Relaxed structures: P-3m1 BaMg2As2(0001) on Pm-3m SrTiO3(100)

5 cells of BaMg2As2(0001) on 6 of SrTiO3(100), with [1-100] along [010]; the film is strained by +4.8% and +0.8% in the plane and −1.5% along its normal. The learned potential PET-MAD placed the film on the substrate, for up to three pairs of terminations. DFT then relaxed up to 6 Å on each side of the interface, with the rest of the substrate held and the rest of the film rigid, and the same atoms of each slab alone.

The interface (30 As, 15 Ba, 30 Mg, 90 O, 30 Sr and 30 Ti atoms), relaxed in r2SCAN+rVV10:
225
Lattice="-7.804 0 0 -3.902 -11.7059 0 0 0 53.76" pbc="T T F"
O -9.758 -9.758 6.795
O -5.856 -9.758 6.795
O -5.856 -5.856 6.795
O -1.954 -5.856 6.795
O -5.856 -1.954 6.795
O -1.954 -1.954 6.795
Sr -11.702 -11.704 7.003
Sr -7.8 -11.704 7.003
Sr -7.8 -7.802 7.003
Sr -3.898 -7.802 7.003
Sr -7.8 -3.9 7.003
Sr -3.898 -3.9 7.003
Ti -9.754 -9.754 8.695
O -7.805 -9.757 8.741
Ti -5.852 -9.754 8.695
O -3.903 -9.757 8.741
O -9.756 -7.806 8.74
O -5.854 -7.806 8.74
O -7.805 -5.855 8.741
Ti -5.852 -5.852 8.695
O -3.903 -5.855 8.741
Ti -1.95 -5.852 8.695
O -5.854 -3.904 8.74
O -1.952 -3.904 8.74
O -7.805 -1.953 8.741
O -3.903 -1.953 8.741
Ti -5.852 -1.95 8.695
Ti -1.95 -1.95 8.695
O -5.854 -0.002 8.74
O -1.952 -0.002 8.74
O -9.756 -9.757 10.706
O -5.854 -9.757 10.706
Sr -7.802 -7.803 10.748
Sr -3.9 -7.803 10.748
O -5.854 -5.855 10.706
O -1.952 -5.855 10.706
Sr -7.802 -3.901 10.748
Sr -3.9 -3.901 10.748
O -5.854 -1.953 10.706
O -1.952 -1.953 10.706
Sr -7.802 0.001 10.748
Sr -3.9 0.001 10.748
Ti -9.755 -9.755 12.641
O -7.804 -9.755 12.641
Ti -5.853 -9.755 12.641
O -3.902 -9.755 12.641
O -9.755 -7.804 12.641
O -5.853 -7.804 12.641
O -7.804 -5.853 12.641
Ti -5.853 -5.853 12.641
O -3.902 -5.853 12.641
Ti -1.951 -5.853 12.641
O -5.853 -3.902 12.641
O -1.951 -3.902 12.641
O -7.804 -1.951 12.641
Ti -5.853 -1.951 12.641
O -3.902 -1.951 12.641
Ti -1.951 -1.951 12.641
O -5.853 0 12.641
O -1.951 0 12.641
O -9.755 -9.755 14.592
O -5.853 -9.755 14.592
Sr -7.804 -7.804 14.592
Sr -3.902 -7.804 14.592
O -5.853 -5.853 14.592
O -1.951 -5.853 14.592
Sr -7.804 -3.902 14.592
Sr -3.902 -3.902 14.592
O -5.853 -1.951 14.592
O -1.951 -1.951 14.592
Sr -3.902 0 14.592
Sr 0 0 14.592
Ti -9.755 -9.755 16.543
O -7.804 -9.755 16.543
Ti -5.853 -9.755 16.543
O -3.902 -9.755 16.543
O -9.755 -7.804 16.543
O -5.853 -7.804 16.543
O -7.804 -5.853 16.543
Ti -5.853 -5.853 16.543
O -3.902 -5.853 16.543
Ti -1.951 -5.853 16.543
O -5.853 -3.902 16.543
O -1.951 -3.902 16.543
O -7.804 -1.951 16.543
Ti -5.853 -1.951 16.543
O -3.902 -1.951 16.543
Ti -1.951 -1.951 16.543
O -5.853 0 16.543
O -1.951 0 16.543
O -9.755 -9.755 18.494
O -5.853 -9.755 18.494
Sr -7.804 -7.804 18.494
Sr -3.902 -7.804 18.494
O -5.853 -5.853 18.494
O -1.951 -5.853 18.494
Sr -7.804 -3.902 18.494
Sr -3.902 -3.902 18.494
O -5.853 -1.951 18.494
O -1.951 -1.951 18.494
Sr -3.902 0 18.494
Sr 0 0 18.494
O -7.807 -9.82 20.439
O -3.904 -9.698 20.427
O -9.692 -7.794 20.44
O -5.924 -7.793 20.394
O -7.809 -5.777 20.438
Ti -1.944 -5.813 20.411
O -2.029 -3.914 20.355
O -7.797 -2.02 20.448
Ti -1.948 -1.937 20.409
O -5.911 -0.011 20.441
Ti -9.762 -9.707 20.454
Ti -5.855 -9.738 20.472
Ti -5.843 -5.859 20.462
O -3.91 -5.918 20.472
O -5.773 -3.906 20.479
Ti -5.838 -1.929 20.455
O -3.896 -1.885 20.456
O -1.887 -0.023 20.505
Sr -7.907 -11.62 22.348
Sr -7.786 -7.792 22.344
Sr -7.718 -3.885 22.294
Sr -11.622 -11.652 22.353
O -9.774 -9.748 22.39
O -5.846 -9.633 22.372
Sr -3.949 -7.782 22.357
O -1.951 -5.798 22.386
Sr -3.929 -3.891 22.413
O -1.935 -2.205 22.361
O -5.907 -5.924 22.454
O -5.826 -1.956 22.46
O -2.065 -0.065 23.767
O -10.144 -7.763 24.249
Ti -9.665 -5.725 24.247
Ti -1.868 -1.835 24.155
O -1.474 -3.947 24.268
O -9.633 -11.665 24.412
O -3.908 -10.117 24.413
Ti -5.761 -9.905 24.38
Ti -9.69 -9.603 24.437
O -7.818 -9.449 24.357
O -3.929 -5.723 24.398
O -6.213 -3.935 24.432
O -7.885 -6.307 24.462
Ti -5.812 -5.738 24.491
O -3.823 -2.095 24.491
Ti -5.737 -1.811 24.476
O -7.833 -1.683 24.51
O -5.577 -8.014 24.577
Mg -7.528 -7.94 25.727
Mg -3.875 -7.495 25.672
Mg -7.723 -3.647 25.817
Mg -11.339 -11.562 25.884
Mg -3.516 -1.87 26.523
As -6.025 -11.167 26.835
As -9.923 -9.055 26.987
As -5.99 -6.265 27.046
As -6.036 -1.847 27.089
As -2.12 -4.035 27.192
Ba -4.79 -8.834 29.028
Ba -8.706 -6.42 28.998
Ba -8.628 -11.125 29.077
Ba -4.756 -4.161 29.125
Ba -0.829 -1.757 29.119
As -11.271 -11.142 31.147
As -7.368 -8.801 31.147
As -3.466 -6.46 31.147
As -7.369 -4.119 31.147
As -3.466 -1.778 31.147
Mg -6.079 -11.143 31.935
Mg -9.981 -8.802 31.935
Mg -6.079 -6.461 31.935
Mg -2.177 -4.12 31.935
Mg -6.079 -1.779 31.935
Mg -11.259 -11.145 33.822
Mg -7.357 -8.804 33.822
Mg -3.455 -6.463 33.822
Mg -7.357 -4.122 33.822
Mg -3.455 -1.78 33.822
As -6.067 -11.144 34.611
As -9.969 -8.803 34.611
As -6.067 -6.462 34.611
As -2.165 -4.121 34.611
As -6.067 -1.779 34.611
Ba -8.669 -11.145 36.687
Ba -4.767 -8.803 36.687
Ba -8.669 -6.462 36.687
Ba -4.767 -4.121 36.687
Ba -0.865 -1.78 36.687
As -11.271 -11.142 38.761
As -7.368 -8.801 38.761
As -3.466 -6.46 38.761
As -7.369 -4.119 38.761
As -3.466 -1.778 38.761
Mg -6.079 -11.143 39.55
Mg -9.981 -8.802 39.55
Mg -6.079 -6.461 39.55
Mg -2.177 -4.12 39.55
Mg -6.079 -1.779 39.55
Mg -11.259 -11.145 41.436
Mg -7.357 -8.804 41.436
Mg -3.455 -6.463 41.436
Mg -7.357 -4.122 41.436
Mg -3.455 -1.78 41.436
As -6.067 -11.144 42.226
As -9.969 -8.803 42.226
As -6.067 -6.462 42.226
As -2.165 -4.121 42.226
As -6.067 -1.779 42.226
Ba -8.678 -11.143 44.285
Ba -4.776 -8.802 44.285
Ba -8.678 -6.461 44.285
Ba -4.776 -4.12 44.285
Ba -0.873 -1.779 44.285
As -11.272 -11.149 46.434
As -7.37 -8.807 46.434
As -3.469 -6.466 46.434
As -7.37 -4.125 46.434
As -3.469 -1.784 46.434
Mg -6.083 -11.145 46.971
Mg -9.985 -8.803 46.971
Mg -6.083 -6.462 46.971
Mg -2.181 -4.121 46.971
Mg -6.083 -1.78 46.971

The strained slab of P-3m1 BaMg2As2(0001) alone (30 As, 15 Ba and 30 Mg atoms), relaxed in r2SCAN+rVV10:
75
Lattice="-7.804 0 0 -3.902 -11.7059 0 0 0 33.6" pbc="T T F"
Mg -11.248 -11.107 6.514
Mg -7.346 -8.766 6.514
Mg -3.444 -6.425 6.514
Mg -7.346 -4.084 6.514
Mg -3.444 -1.743 6.514
As -6.057 -11.109 7.052
As -9.959 -8.768 7.052
As -6.057 -6.426 7.052
As -2.155 -4.085 7.052
As -6.057 -1.744 7.052
Ba -8.648 -11.107 9.201
Ba -4.746 -8.765 9.201
Ba -8.648 -6.424 9.201
Ba -4.746 -4.083 9.201
Ba -0.844 -1.742 9.201
As -11.255 -11.107 11.262
As -7.353 -8.766 11.262
As -3.451 -6.425 11.262
As -7.353 -4.084 11.262
As -3.451 -1.742 11.262
Mg -6.063 -11.108 12.05
Mg -9.965 -8.767 12.05
Mg -6.063 -6.426 12.05
Mg -2.161 -4.085 12.05
Mg -6.063 -1.743 12.05
Mg -11.243 -11.11 13.936
Mg -7.341 -8.769 13.936
Mg -3.439 -6.428 13.936
Mg -7.341 -4.087 13.936
Mg -3.439 -1.745 13.936
As -6.052 -11.109 14.726
As -9.954 -8.768 14.726
As -6.052 -6.427 14.726
As -2.15 -4.085 14.726
As -6.052 -1.744 14.726
Ba -8.653 -11.109 16.802
Ba -4.751 -8.768 16.802
Ba -8.653 -6.427 16.802
Ba -4.751 -4.086 16.802
Ba -0.849 -1.744 16.802
As -11.255 -11.107 18.876
As -7.353 -8.766 18.876
As -3.451 -6.425 18.876
As -7.353 -4.084 18.876
As -3.451 -1.742 18.876
Mg -6.063 -11.108 19.665
Mg -9.965 -8.767 19.665
Mg -6.063 -6.426 19.665
Mg -2.161 -4.085 19.665
Mg -6.063 -1.743 19.665
Mg -11.243 -11.11 21.551
Mg -7.341 -8.769 21.551
Mg -3.439 -6.428 21.551
Mg -7.341 -4.087 21.551
Mg -3.439 -1.745 21.551
As -6.052 -11.109 22.341
As -9.954 -8.768 22.341
As -6.052 -6.427 22.341
As -2.15 -4.085 22.341
As -6.052 -1.744 22.341
Ba -8.662 -11.108 24.4
Ba -4.76 -8.767 24.4
Ba -8.662 -6.426 24.4
Ba -4.76 -4.085 24.4
Ba -0.858 -1.744 24.4
As -11.257 -11.113 26.549
As -7.355 -8.772 26.549
As -3.453 -6.431 26.549
As -7.355 -4.09 26.549
As -3.453 -1.748 26.549
Mg -6.067 -11.11 27.086
Mg -9.969 -8.768 27.086
Mg -6.067 -6.427 27.086
Mg -2.165 -4.086 27.086
Mg -6.067 -1.745 27.086

The interface (30 As, 15 Ba, 30 Mg, 90 O, 30 Sr and 30 Ti atoms), relaxed in r2SCAN+rVV10:
225
Lattice="-7.804 0 0 -3.902 -11.7059 0 0 0 53.76" pbc="T T F"
O -9.717 -11.671 6.66
O -5.815 -11.671 6.66
O -7.758 -9.727 6.666
O -3.856 -9.727 6.666
O -9.717 -7.77 6.66
O -5.815 -7.77 6.66
O -7.758 -5.825 6.666
O -3.856 -5.825 6.666
O -5.815 -3.868 6.66
O -1.913 -3.868 6.66
O -7.758 -1.923 6.666
O -3.856 -1.923 6.666
Ti -9.816 -9.801 6.754
Ti -5.914 -9.801 6.754
Ti -5.914 -5.899 6.754
Ti -2.012 -5.899 6.754
Ti -5.914 -1.997 6.754
Ti -2.012 -1.997 6.754
Sr -7.839 -7.82 8.494
Sr -3.937 -7.82 8.494
Sr -7.839 -3.918 8.494
Sr -3.937 -3.918 8.494
Sr -3.937 -0.016 8.494
Sr -0.035 -0.016 8.494
O -9.736 -9.749 8.595
O -5.834 -9.749 8.595
O -9.736 -5.847 8.595
O -5.834 -5.847 8.595
O -5.834 -1.945 8.595
O -1.932 -1.945 8.595
O -7.782 -9.754 10.545
O -3.88 -9.754 10.545
O -9.727 -7.803 10.546
O -5.825 -7.803 10.546
O -7.782 -5.852 10.545
O -3.88 -5.852 10.545
O -5.825 -3.901 10.546
O -1.923 -3.901 10.546
O -7.782 -1.95 10.545
O -3.88 -1.95 10.545
O -5.825 0 10.546
O -1.923 0 10.546
Ti -9.798 -9.758 10.562
Ti -5.896 -9.758 10.562
Ti -5.896 -5.856 10.562
Ti -1.994 -5.856 10.562
Ti -5.896 -1.954 10.562
Ti -1.994 -1.954 10.562
O -9.755 -9.755 12.484
O -5.853 -9.755 12.484
Sr -7.804 -7.804 12.484
Sr -3.902 -7.804 12.484
O -5.853 -5.853 12.484
O -1.951 -5.853 12.484
Sr -7.804 -3.902 12.484
Sr -3.902 -3.902 12.484
O -5.853 -1.951 12.484
O -1.951 -1.951 12.484
Sr -3.902 0 12.484
Sr 0 0 12.484
Ti -9.755 -9.755 14.435
O -7.804 -9.755 14.435
Ti -5.853 -9.755 14.435
O -3.902 -9.755 14.435
O -9.755 -7.804 14.435
O -5.853 -7.804 14.435
O -7.804 -5.853 14.435
Ti -5.853 -5.853 14.435
O -3.902 -5.853 14.435
Ti -1.951 -5.853 14.435
O -5.853 -3.902 14.435
O -1.951 -3.902 14.435
O -7.804 -1.951 14.435
Ti -5.853 -1.951 14.435
O -3.902 -1.951 14.435
Ti -1.951 -1.951 14.435
O -5.853 0 14.435
O -1.951 0 14.435
O -9.755 -9.755 16.386
O -5.853 -9.755 16.386
Sr -7.804 -7.804 16.386
Sr -3.902 -7.804 16.386
O -5.853 -5.853 16.386
O -1.951 -5.853 16.386
Sr -7.804 -3.902 16.386
Sr -3.902 -3.902 16.386
O -5.853 -1.951 16.386
O -1.951 -1.951 16.386
Sr -3.902 0 16.386
Sr 0 0 16.386
Ti -9.755 -9.755 18.337
O -7.804 -9.755 18.337
Ti -5.853 -9.755 18.337
O -3.902 -9.755 18.337
O -9.755 -7.804 18.337
O -5.853 -7.804 18.337
O -7.804 -5.853 18.337
Ti -5.853 -5.853 18.337
O -3.902 -5.853 18.337
Ti -1.951 -5.853 18.337
O -5.853 -3.902 18.337
O -1.951 -3.902 18.337
O -7.804 -1.951 18.337
Ti -5.853 -1.951 18.337
O -3.902 -1.951 18.337
Ti -1.951 -1.951 18.337
O -5.853 0 18.337
O -1.951 0 18.337
Sr -11.694 -11.699 20.242
O -9.713 -9.754 20.236
Sr -3.89 -7.812 20.242
Sr -7.805 -11.699 20.26
O -5.901 -9.755 20.298
Sr -7.805 -7.812 20.261
O -5.875 -5.855 20.3
O -9.739 -5.843 20.28
Sr -7.803 -3.902 20.256
Sr -3.901 -3.903 20.256
O -5.838 -1.96 20.28
O -1.97 -1.948 20.3
O -3.92 -9.754 22.1
O -9.736 -7.802 22.153
Ti -9.752 -5.889 22.239
O -3.908 -5.866 22.197
O -5.852 -3.876 22.232
O -1.95 -3.927 22.23
O -7.808 -1.939 22.202
Ti -5.85 -1.916 22.239
O -5.835 -0.001 22.152
Ti -9.74 -9.756 22.256
O -7.779 -9.755 22.317
Ti -5.832 -9.756 22.258
O -5.872 -7.795 22.308
O -7.805 -5.86 22.288
Ti -5.846 -5.858 22.283
O -3.901 -1.943 22.283
Ti -1.944 -1.949 22.282
O -1.967 -0.009 22.306
Sr -11.685 -11.655 23.98
Sr -3.884 -7.858 23.979
Sr -7.795 -3.945 23.955
Sr -3.896 -3.859 23.951
O -9.88 -9.753 24.059
Sr -7.806 -11.599 24.159
O -5.688 -9.758 24.245
Sr -7.813 -7.916 24.167
O -2.04 -5.985 24.212
O -5.796 -5.705 24.241
O -1.896 -2.1 24.241
O -5.929 -1.814 24.213
Mg -2.162 -6.107 26.152
Mg -5.679 -5.436 26.245
Mg -1.775 -2.379 26.245
Mg -6.036 -1.677 26.156
Mg -5.563 -9.763 26.278
As -8.003 -9.777 27.014
As -4.225 -7.433 27.099
As -8.086 -4.689 27.074
As -4.181 -3.139 27.072
As -0.318 -0.387 27.1
Ba -10.635 -9.765 29.011
Ba -6.906 -7.475 29.118
Ba -2.999 -0.354 29.123
Ba -2.953 -5.09 29.358
Ba -6.854 -2.737 29.353
As -5.558 -9.767 31.278
As -9.46 -7.425 31.278
As -5.558 -5.084 31.278
As -1.656 -2.743 31.278
As -5.558 -0.402 31.278
Mg -8.17 -9.767 32.067
Mg -4.268 -7.426 32.067
Mg -8.17 -5.085 32.067
Mg -4.268 -2.744 32.067
Mg -0.366 -0.403 32.067
Mg -5.546 -9.769 33.953
Mg -9.448 -7.428 33.953
Mg -5.546 -5.087 33.953
Mg -1.645 -2.746 33.953
Mg -5.546 -0.405 33.953
As -8.159 -9.768 34.742
As -4.257 -7.427 34.742
As -8.159 -5.086 34.742
As -4.257 -2.745 34.742
As -0.355 -0.404 34.742
Ba -10.76 -9.769 36.819
Ba -6.858 -7.427 36.819
Ba -2.956 -5.086 36.819
Ba -6.858 -2.745 36.819
Ba -2.956 -0.404 36.819
As -5.558 -9.767 38.893
As -9.46 -7.425 38.893
As -5.558 -5.084 38.893
As -1.656 -2.743 38.893
As -5.558 -0.402 38.893
Mg -8.17 -9.767 39.681
Mg -4.268 -7.426 39.681
Mg -8.17 -5.085 39.681
Mg -4.268 -2.744 39.681
Mg -0.366 -0.403 39.681
Mg -5.546 -9.769 41.567
Mg -9.448 -7.428 41.567
Mg -5.546 -5.087 41.567
Mg -1.645 -2.746 41.567
Mg -5.546 -0.405 41.567
As -8.159 -9.768 42.357
As -4.257 -7.427 42.357
As -8.159 -5.086 42.357
As -4.257 -2.745 42.357
As -0.355 -0.404 42.357
Ba -10.769 -9.768 44.416
Ba -6.867 -7.426 44.416
Ba -2.965 -5.085 44.416
Ba -6.867 -2.744 44.416
Ba -2.965 -0.403 44.416
As -5.56 -9.773 46.565
As -9.462 -7.431 46.565
As -5.56 -5.09 46.565
As -1.658 -2.749 46.565
As -5.56 -0.408 46.565
Mg -8.174 -9.769 47.103
Mg -4.272 -7.428 47.103
Mg -8.174 -5.086 47.103
Mg -4.272 -2.745 47.103
Mg -0.37 -0.404 47.103
